Relaxed structures: R-3m KErTe2(10-14) on Ia-3 Sc2O3(110)

3 cells of KErTe2(10-14) on 2 of Sc2O3(110), with [20-2-1] along [001]; the film is strained by +4.8% and +2.7% in the plane and −1.1% along its normal. The learned potential PET-MAD placed the film on the substrate, for up to three pairs of terminations. DFT then relaxed up to 6 Å on each side of the interface, with the rest of the substrate held and the rest of the film rigid, and the same atoms of each slab alone.

The interface (18 Er, 18 K, 144 O, 96 Sc and 36 Te atoms), relaxed in r2SCAN+rVV10:
312
Lattice="5.6819 8.0354 0 -11.3638 8.0354 0 0 0 51.84" pbc="T T F"
O -3.457 3.939 6.782
O -6.298 11.974 6.782
O -0.845 1.969 6.863
O -3.686 10.005 6.863
Sc 1.154 2.233 7.036
O -5.919 6.439 6.997
O 2.603 6.439 6.997
O -8.202 9.745 7.015
O 0.32 9.745 7.015
Sc -1.688 10.268 7.036
Sc -1.477 3.997 7.205
Sc -7.118 8.003 7.218
Sc 1.405 8.003 7.218
Sc -4.318 12.033 7.205
O 0.702 4.106 7.345
O -2.139 12.142 7.345
Sc -4.03 5.791 7.371
O -1.932 6.009 7.365
Sc -6.871 13.826 7.371
O -4.773 14.044 7.365
Sc -6.973 10.88 8.376
Sc 1.55 10.88 8.376
O -8.107 7.025 8.611
O 0.416 7.025 8.611
Sc -6.882 5.304 8.685
Sc 1.641 5.304 8.685
O -6.138 8.913 8.669
O 2.385 8.913 8.669
O -10.431 9.222 8.691
O -1.908 9.222 8.691
Sc -1.226 1.265 8.768
Sc -4.067 9.301 8.768
O -4.878 4.728 8.914
O -3.774 7.262 8.929
O 4.749 7.262 8.929
O -7.719 12.763 8.914
O -2.062 3.25 8.972
Sc -1.66 7.117 9.018
O -4.903 11.286 8.972
Sc -4.501 15.153 9.018
O 0.826 4.019 10.175
O -7.861 10.264 10.249
O 0.662 10.264 10.249
O -2.015 12.054 10.175
Sc -7.327 8.178 10.312
Sc 1.195 8.178 10.312
Sc 1.421 2.01 10.55
O -2.176 5.679 10.459
Sc -4.273 6.023 10.534
Sc 4.25 6.023 10.534
Sc -1.42 10.045 10.55
O -5.017 13.715 10.459
O -6.356 6.352 10.574
O 2.167 6.352 10.574
O -0.673 1.783 10.774
Sc -1.213 3.865 10.773
O -9.325 8.019 10.844
O -0.803 8.019 10.844
O -3.514 9.818 10.774
Sc -4.054 11.9 10.773
Sc -6.9 4.879 11.996
Sc 1.623 4.879 11.996
O -3.659 7.308 12.081
O 4.864 7.308 12.081
O -6.5 8.759 12.086
O 2.023 8.759 12.086
O -4.743 4.787 12.155
Sc -1.623 6.744 12.245
Sc -7.305 10.762 12.245
Sc 1.218 10.762 12.245
O -7.584 12.823 12.155
Sc -4.464 14.78 12.245
O -2.428 3.15 12.334
O -5.269 11.186 12.334
O 1.902 2.818 12.403
O -0.413 5.013 12.408
O -0.939 10.853 12.403
O -3.254 13.048 12.408
Sc -1.623 1.148 12.493
Sc -4.464 9.183 12.493
O -6.621 5.987 13.736
O 1.902 5.987 13.736
Sc -4.464 6.17 13.736
Sc 4.059 6.17 13.736
O -9.194 7.935 13.662
O -0.671 7.935 13.662
O -0.413 2.155 13.911
O -3.254 10.191 13.911
Sc -1.421 4.018 13.984
Sc -7.102 8.035 13.984
Sc 1.42 8.035 13.984
Sc -4.261 12.053 13.984
O -2.428 5.88 14.058
O -5.269 13.916 14.058
Sc -9.741 9.901 14.232
Sc -1.218 9.901 14.232
O -7.584 10.084 14.232
O 0.939 10.084 14.232
O -5.011 8.136 14.306
O 3.512 8.136 14.306
Sc -9.741 6.888 15.476
Sc -1.218 6.888 15.476
O -2.428 3.023 15.56
O -0.413 4.885 15.634
O -4.743 5.217 15.566
O -5.269 11.058 15.56
O -3.254 12.921 15.634
O -7.584 13.253 15.566
Sc -1.218 1.291 15.724
Sc -6.9 5.309 15.724
Sc 1.623 5.309 15.724
Sc -4.059 9.327 15.724
O 1.902 3.248 15.814
O -0.939 11.283 15.814
O -7.705 7.311 15.882
O 0.818 7.311 15.882
O -10.546 8.762 15.887
O -2.023 8.762 15.887
Sc -4.464 3.157 15.972
Sc -7.305 11.192 15.972
O -4.864 8.032 17.142
O 3.659 8.032 17.142
Sc -1.623 4.161 17.215
O -2.17 6.255 17.215
Sc -4.464 12.197 17.215
O -5.011 14.29 17.215
O -7.852 9.715 17.39
O 0.671 9.715 17.39
Sc 1.42 2.009 17.464
O -0.671 2.338 17.537
Sc -4.261 6.027 17.464
Sc 4.261 6.027 17.464
Sc -1.421 10.044 17.464
O -3.512 10.374 17.537
O -6.353 5.798 17.712
O 2.17 5.798 17.712
Sc -6.9 7.892 17.712
Sc 1.623 7.892 17.712
O -3.659 4.021 17.786
O -6.5 12.056 17.786
Sc -1.218 0.861 18.955
O 2.023 3.291 19.04
O -0.818 4.742 19.045
Sc -4.059 8.896 18.955
O -0.818 11.326 19.04
O -3.659 12.777 19.045
O -10.425 8.805 19.113
O -1.902 8.805 19.113
Sc -1.623 6.744 19.203
Sc -7.305 10.762 19.203
Sc 1.218 10.762 19.203
Sc -4.464 14.78 19.203
O -8.11 7.168 19.293
O 0.413 7.168 19.293
O -3.78 6.836 19.362
O 4.743 6.836 19.362
O -6.095 9.03 19.367
O 2.428 9.03 19.367
Sc -7.305 5.165 19.452
Sc 1.218 5.165 19.452
O -3.512 3.917 20.621
O -6.353 11.952 20.621
O -0.939 1.969 20.695
Sc 1.218 2.152 20.695
O -3.78 10.005 20.695
Sc -1.623 10.188 20.695
Sc -1.421 4.018 20.943
O -6.095 6.173 20.869
O 2.428 6.173 20.869
Sc -7.102 8.035 20.943
Sc 1.42 8.035 20.943
Sc -4.261 12.053 20.943
O -8.11 9.898 21.017
O 0.413 9.898 21.017
Sc -4.059 5.883 21.191
O -1.902 6.066 21.191
Sc -6.9 13.919 21.191
O -4.743 14.101 21.191
O 0.671 4.119 21.265
O -2.17 12.154 21.265
Sc -4.059 2.873 22.395
Sc -6.888 10.91 22.439
O 0.391 7.029 22.463
O 2.44 8.893 22.547
O -10.392 9.182 22.495
O -1.909 9.253 22.543
Sc -1.204 1.277 22.646
Sc 1.642 5.31 22.635
O -8.099 7.033 22.558
O -6.096 8.911 22.611
Sc -6.887 5.301 22.707
O -3.8 7.284 22.744
Sc -4.057 9.331 22.663
O -2.025 3.262 22.767
O -4.883 4.751 22.829
O 4.746 7.26 22.782
Sc -10.143 7.177 22.902
Sc -1.653 7.188 22.871
O -4.843 11.36 22.864
O -7.679 12.794 22.858
O 0.899 3.961 24.005
O 0.587 10.234 24.047
Sc 1.217 8.152 24.094
O -2.187 5.713 24.236
Sc -7.274 8.202 24.238
O -7.81 10.289 24.181
O -1.971 12.011 24.251
O 2.131 6.332 24.42
Sc -9.889 10.061 24.44
O -5.067 13.754 24.399
Sc -1.202 3.891 24.548
Sc -4.271 6.004 24.485
Sc 4.18 6.07 24.455
Sc -1.415 9.977 24.494
O -0.591 1.744 24.602
O -6.382 6.36 24.573
O -0.804 7.992 24.73
O -3.527 9.814 24.658
Sc -4.058 11.914 24.736
O -9.32 8.03 24.818
O 2.151 8.789 25.728
Sc 1.513 4.822 25.78
O -2.442 3.139 25.855
O -4.847 4.654 25.882
Sc 1.315 10.739 25.901
Sc -1.546 6.673 25.977
O -3.55 7.244 25.987
Sc -1.152 12.843 25.954
Sc -4.517 14.809 26.044
O -0.433 5.018 26.051
O -6.509 8.863 26.067
O -7.718 12.966 26.134
Sc -1.75 1.256 26.179
O 4.762 7.314 26.163
Sc -4.532 9.035 26.217
Sc -7.323 10.876 26.188
O 1.926 2.846 26.26
O -5.121 11.192 26.339
O -3.3 13.16 26.387
O -0.723 10.476 26.478
Er 3.773 6.306 27.92
Er -4.177 12.098 28.2
Te 0.575 6.806 28.304
K -3.518 5.43 28.49
Er -0.479 9.773 28.551
K 0.674 2.933 28.73
K -7.066 8.133 28.786
Te -3.421 9.162 28.809
Te 2.752 10.041 28.827
Te -1.128 12.762 28.939
Te -4.766 15.219 28.873
Te -7.145 11.555 29.008
Te 3.427 6.845 31.538
Te -0.378 9.577 31.674
Te -4.144 12.206 31.668
K -0.103 5.939 31.769
Er 2.734 9.844 31.906
K -3.942 8.576 32.032
Er -1.111 12.593 31.984
Er -4.913 15.159 31.977
Te 0.149 2.208 32.068
Te -3.646 4.92 32.058
Te -7.464 7.616 32.112
K -7.701 11.306 32.142
Te 2.692 9.846 34.974
Te -1.095 12.524 34.974
Te -4.883 15.203 34.974
Er 0.109 2.214 35.127
Er -3.679 4.893 35.127
K 2.948 6.232 35.127
Er -7.467 7.571 35.127
K -0.84 8.911 35.127
K -4.628 11.589 35.127
Te -0.585 5.296 35.281
Te -4.373 7.974 35.281
Te -8.161 10.652 35.281
Te 0.118 2.187 38.18
Te -3.671 4.865 38.18
Te -7.458 7.544 38.18
Er -0.572 5.269 38.334
Er -4.36 7.947 38.334
K 2.267 9.287 38.334
Er -8.148 10.625 38.334
K -1.521 11.965 38.334
K -5.309 14.644 38.334
Te 2.522 5.672 38.487
Te -1.266 8.35 38.487
Te -5.054 11.029 38.487
Te -0.593 5.271 41.446
Te -4.381 7.949 41.446
Te -8.169 10.628 41.446
K -0.291 1.672 41.601
K -4.079 4.351 41.601
Er 2.512 5.645 41.594
K -7.867 7.029 41.601
Er -1.276 8.324 41.594
Te 1.869 8.754 41.595
Er -5.064 11.002 41.594
Te -1.919 11.433 41.595
Te -5.707 14.111 41.595
Er 1.948 8.868 44.545
Er -1.84 11.547 44.545
Er -5.628 14.225 44.545
Te 2.595 5.766 44.677
Te -1.193 8.444 44.677
Te -4.981 11.123 44.677
K -0.955 4.753 44.908
K -4.743 7.431 44.908
K -8.531 10.11 44.908
Te -0.709 1.091 45.013
Te -4.497 3.77 45.013
Te -8.285 6.448 45.013

The strained slab of R-3m KErTe2(10-14) alone (18 Er, 18 K and 36 Te atoms), relaxed in r2SCAN+rVV10:
72
Lattice="5.6819 8.0354 0 -11.3638 8.0354 0 0 0 30.24" pbc="T T F"
K 0.569 2.788 6.933
K -3.217 5.47 6.934
Te 0.344 6.49 6.87
K -7.006 8.146 6.934
Te -3.444 9.169 6.87
Te -7.232 11.847 6.87
Te 2.69 9.808 7.22
Te -1.098 12.486 7.22
Te -4.886 15.165 7.221
Er 3.355 6.731 7.361
Er -0.433 9.409 7.361
Er -4.221 12.088 7.361
K -0.1 5.859 10.256
Te 3.438 6.846 10.273
K -3.888 8.539 10.257
Te -0.349 9.524 10.273
Er 2.78 9.931 10.284
K -7.677 11.217 10.257
Te -4.137 12.203 10.273
Er -1.008 12.61 10.284
Er -4.796 15.288 10.284
Te 0.187 2.249 10.43
Te -3.601 4.928 10.43
Te -7.389 7.606 10.43
Te 2.767 9.892 13.363
Te -1.021 12.571 13.363
Te -4.809 15.249 13.363
Er 0.183 2.26 13.516
Er -3.605 4.939 13.516
K 3.022 6.279 13.516
Er -7.393 7.617 13.516
K -0.765 8.957 13.516
K -4.554 11.636 13.516
Te -0.51 5.342 13.67
Te -4.298 8.02 13.67
Te -8.086 10.699 13.67
Te 0.192 2.233 16.57
Te -3.596 4.912 16.57
Te -7.384 7.59 16.57
Er -0.498 5.315 16.723
Er -4.286 7.993 16.723
K 2.341 9.333 16.723
Er -8.074 10.672 16.723
K -1.447 12.012 16.723
K -5.234 14.69 16.723
Te 2.596 5.718 16.877
Te -1.191 8.396 16.877
Te -4.979 11.075 16.877
Te -0.518 5.317 19.835
Te -4.306 7.995 19.835
Te -8.094 10.674 19.835
K -0.216 1.719 19.99
K -4.004 4.397 19.99
Er 2.587 5.691 19.983
K -7.792 7.076 19.99
Er -1.201 8.37 19.983
Te 1.944 8.801 19.984
Er -4.989 11.048 19.983
Te -1.844 11.479 19.984
Te -5.632 14.158 19.984
Er 2.022 8.915 22.934
Er -1.766 11.593 22.934
Er -5.554 14.271 22.934
Te 2.67 5.812 23.066
Te -1.118 8.491 23.066
Te -4.906 11.169 23.066
K -0.88 4.799 23.297
K -4.668 7.478 23.297
K -8.456 10.156 23.297
Te -0.634 1.138 23.402
Te -4.422 3.816 23.402
Te -8.21 6.495 23.402

The interface (18 Er, 18 K, 144 O, 96 Sc and 36 Te atoms), relaxed in r2SCAN+rVV10:
312
Lattice="5.6819 8.0354 0 -11.3638 8.0354 0 0 0 51.2" pbc="T T F"
O 0.885 1.275 6.508
O -8.208 6.831 6.502
O 0.315 6.831 6.502
O -1.956 9.31 6.508
Sc -3.897 2.942 6.624
O -6.112 9.026 6.593
O 2.411 9.026 6.593
Sc -6.738 10.978 6.624
O -4.955 4.7 6.665
O -7.796 12.736 6.665
Sc -1.196 1.28 6.809
O -1.998 3.292 6.821
Sc -6.881 5.369 6.786
Sc 1.642 5.369 6.786
Sc -4.037 9.315 6.809
O -4.838 11.327 6.821
O -3.697 7.355 6.865
O 4.826 7.355 6.865
Sc -10.138 7.319 6.953
Sc -1.615 7.319 6.953
O 0.819 4.048 7.988
Sc -7.284 8.191 8.007
Sc 1.239 8.191 8.007
O -2.022 12.084 7.988
O -7.834 10.309 8.147
O 0.689 10.309 8.147
Sc -4.203 6.022 8.247
Sc -7.044 14.057 8.247
Sc 1.431 2.044 8.311
O -2.148 5.714 8.297
Sc -1.41 10.079 8.311
O -4.989 13.749 8.297
O -6.322 6.366 8.414
O 2.201 6.366 8.414
Sc -1.215 3.912 8.608
Sc -4.056 11.947 8.608
O -0.637 1.825 8.676
O -9.348 8.085 8.667
O -0.825 8.085 8.667
O -3.478 9.86 8.676
Sc -6.876 4.875 9.879
Sc 1.647 4.875 9.879
O -3.662 7.302 9.925
O 4.861 7.302 9.925
O -6.51 8.752 9.909
O 2.013 8.752 9.909
O -4.745 4.79 9.995
O -7.586 12.826 9.995
Sc -1.639 6.75 10.096
Sc -7.302 10.771 10.122
Sc 1.221 10.771 10.122
Sc -4.48 14.786 10.096
O -2.433 3.157 10.179
O -5.274 11.193 10.179
O 1.902 2.85 10.255
O -0.4 5.02 10.254
Sc -4.477 9.169 10.346
Sc 4.046 9.169 10.346
O -0.94 10.886 10.255
O -3.241 13.055 10.254
O -9.194 7.935 11.491
O -0.671 7.935 11.491
O -6.621 5.987 11.564
O 1.902 5.987 11.564
Sc -4.464 6.17 11.565
Sc 4.059 6.17 11.565
O -0.413 2.155 11.739
O -3.254 10.191 11.739
Sc -1.421 4.018 11.813
Sc -7.102 8.035 11.813
Sc 1.42 8.035 11.813
Sc -4.261 12.053 11.813
O -2.428 5.88 11.886
O -5.269 13.916 11.886
O -5.011 8.136 12.135
O 3.512 8.136 12.135
Sc -9.741 9.901 12.061
Sc -1.218 9.901 12.061
O -7.584 10.084 12.061
O 0.939 10.084 12.061
Sc -9.741 6.888 13.304
Sc -1.218 6.888 13.304
O -2.428 3.023 13.389
O -4.743 5.217 13.394
O -5.269 11.058 13.389
O -7.584 13.253 13.394
O -0.413 4.885 13.463
O -3.254 12.921 13.463
Sc -1.218 1.291 13.553
O 1.902 3.248 13.642
Sc -6.9 5.309 13.553
Sc 1.623 5.309 13.553
Sc -4.059 9.327 13.553
O -0.939 11.283 13.642
O -7.705 7.311 13.711
O 0.818 7.311 13.711
O -10.546 8.762 13.716
O -2.023 8.762 13.716
Sc -4.464 3.157 13.801
Sc -7.305 11.192 13.801
Sc -1.623 4.161 15.044
O -2.17 6.255 15.044
O -4.864 8.032 14.97
O 3.659 8.032 14.97
Sc -4.464 12.197 15.044
O -5.011 14.29 15.044
O -7.852 9.715 15.219
O 0.671 9.715 15.219
Sc 1.42 2.009 15.292
Sc -4.261 6.027 15.292
Sc 4.261 6.027 15.292
Sc -1.421 10.044 15.292
O -0.671 2.338 15.366
O -3.512 10.374 15.366
O -6.353 5.798 15.541
O 2.17 5.798 15.541
Sc -6.9 7.892 15.541
Sc 1.623 7.892 15.541
O -3.659 4.021 15.614
O -6.5 12.056 15.614
Sc -1.218 0.861 16.784
Sc -4.059 8.896 16.784
O 2.023 3.291 16.868
O -0.818 4.742 16.874
O -10.425 8.805 16.942
O -1.902 8.805 16.942
O -0.818 11.326 16.868
O -3.659 12.777 16.874
Sc -1.623 6.744 17.032
Sc -7.305 10.762 17.032
Sc 1.218 10.762 17.032
Sc -4.464 14.78 17.032
O -8.11 7.168 17.122
O 0.413 7.168 17.122
O -3.78 6.836 17.19
O 4.743 6.836 17.19
O -6.095 9.03 17.196
O 2.428 9.03 17.196
Sc -7.305 5.165 17.28
Sc 1.218 5.165 17.28
O -3.512 3.917 18.45
O -6.353 11.952 18.45
O -0.939 1.969 18.523
Sc 1.218 2.152 18.523
O -3.78 10.005 18.523
Sc -1.623 10.188 18.523
O -6.095 6.173 18.698
O 2.428 6.173 18.698
Sc -1.421 4.018 18.772
Sc -7.102 8.035 18.772
Sc 1.42 8.035 18.772
O -8.11 9.898 18.845
O 0.413 9.898 18.845
Sc -4.261 12.053 18.772
Sc -4.059 5.883 19.02
O -1.902 6.066 19.02
Sc -6.9 13.919 19.02
O -4.743 14.101 19.02
O 0.671 4.119 19.094
O -2.17 12.154 19.094
Sc -4.059 2.87 20.263
O -8.11 7.04 20.348
O 0.413 7.04 20.348
Sc -6.9 10.905 20.263
O -6.095 8.903 20.421
O 2.428 8.903 20.421
O -10.425 9.235 20.353
O -1.902 9.235 20.353
Sc -1.218 1.291 20.511
Sc -6.9 5.309 20.511
Sc 1.623 5.309 20.511
Sc -4.059 9.327 20.511
O -3.78 7.266 20.601
O 4.743 7.266 20.601
O -2.023 3.294 20.67
O -4.864 4.745 20.675
O -4.864 11.329 20.67
O -7.705 12.78 20.675
Sc -10.146 7.174 20.76
Sc -1.623 7.174 20.76
O 0.806 4.019 21.873
O -2.034 12.067 21.947
Sc -7.309 8.204 22.033
Sc 1.207 8.183 21.985
O -7.816 10.27 22.008
O 0.638 10.273 21.976
O -2.175 5.715 22.21
Sc -9.93 10.036 22.202
Sc -1.434 10.044 22.242
O -4.97 13.73 22.181
Sc -7.074 14.052 22.189
Sc -4.254 6.027 22.275
O 2.189 6.381 22.251
O -0.664 1.789 22.421
Sc -1.198 3.855 22.427
O -6.335 6.379 22.354
O -3.536 9.798 22.525
Sc -4.051 11.915 22.481
O -9.334 8.041 22.552
O -0.835 8.035 22.659
Sc 1.667 4.911 23.659
O 4.868 7.29 23.739
Sc -6.867 4.89 23.775
O 1.976 8.776 23.787
O -7.579 12.828 23.764
O -4.732 4.798 23.93
O 1.925 2.83 24.026
O -2.441 3.127 24.015
O -3.624 7.29 23.987
O -6.557 8.83 23.977
Sc 1.201 10.748 24.005
O -0.39 4.96 24.099
Sc -1.594 6.682 24.066
O -0.944 10.846 24.121
Sc -7.346 10.851 24.054
O -5.266 11.193 24.112
Sc -4.475 14.819 24.062
Sc 4.058 9.126 24.156
O -3.235 13.075 24.207
Sc -4.434 9.213 24.364
O 1.924 6.109 25.2
O -0.314 2.09 25.274
Sc 4 6.235 25.32
O -9.165 8.107 25.328
Sc -1.286 3.851 25.482
O -6.55 5.994 25.497
Sc -4.442 6.169 25.552
Sc -4.317 12.099 25.603
O -0.707 7.756 25.723
Sc -7.137 7.861 25.694
Sc 1.556 8.014 25.662
O -3.224 10.264 25.653
O -5.414 13.801 25.677
O -2.311 5.63 25.842
Sc -1.169 9.748 25.827
Sc -9.782 9.961 25.773
O 3.541 8.133 25.884
O 0.857 10.031 25.913
O -7.954 10.976 26.147
O -5.066 8.168 26.161
Er -1.181 6.505 27.571
Te 0.006 3.504 28.096
K -5.659 15.528 28.08
Er -4.663 8.831 28.168
Er -8.137 11.605 28.169
K 2.03 10.272 28.366
K -1.692 13.041 28.423
Te -4.075 5.83 28.46
Te 2.247 6.614 28.455
Te -7.788 8.52 28.459
Te -5.097 11.911 28.483
Te -1.611 9.418 28.616
Te -0.831 6.262 31.224
Te -8.334 11.601 31.318
Te -4.611 8.911 31.376
K -0.508 2.628 31.486
Er 2.234 6.594 31.523
Er -1.516 9.197 31.647
Er -5.261 11.937 31.611
K -4.295 5.295 31.694
K -8.13 7.937 31.679
Te 1.603 9.664 31.72
Te -2.162 12.317 31.736
Te -5.966 15.005 31.677
Te 2.258 6.571 34.613
Te -1.53 9.249 34.613
Te -5.318 11.928 34.613
K -1.234 5.607 34.767
K -5.022 8.286 34.767
Er 1.606 9.626 34.767
K -8.81 10.964 34.767
Er -2.182 12.305 34.767
Er -5.97 14.983 34.767
Te -0.94 1.964 34.92
Te -4.728 4.642 34.92
Te -8.515 7.321 34.92
Te 1.577 9.625 37.82
Te -2.211 12.304 37.82
Te -5.999 14.982 37.82
Er -0.969 1.967 37.973
Er -4.757 4.645 37.973
K 1.873 5.983 37.974
Er -8.545 7.324 37.973
K -1.915 8.662 37.974
K -5.703 11.34 37.974
Te -1.621 5.019 38.127
Te -5.409 7.697 38.127
Te -9.197 10.375 38.127
Te -0.961 1.948 41.085
Te -4.748 4.627 41.085
Te -8.536 7.305 41.085
Er -1.643 5 41.233
Te 1.503 5.431 41.234
Er -5.43 7.679 41.233
Te -2.285 8.109 41.234
K 1.228 9.069 41.24
Er -9.218 10.357 41.233
Te -6.073 10.787 41.234
K -2.56 11.747 41.24
K -6.348 14.426 41.24
Er 1.584 5.543 44.184
Er -2.204 8.221 44.184
Er -5.992 10.9 44.184
Te -1.556 5.119 44.316
Te -5.344 7.797 44.316
Te -9.132 10.476 44.316
K -1.328 1.434 44.548
K -5.116 4.113 44.548
K -8.904 6.791 44.548
Te 0.82 8.481 44.653
Te -2.968 11.16 44.653
Te -6.756 13.838 44.653
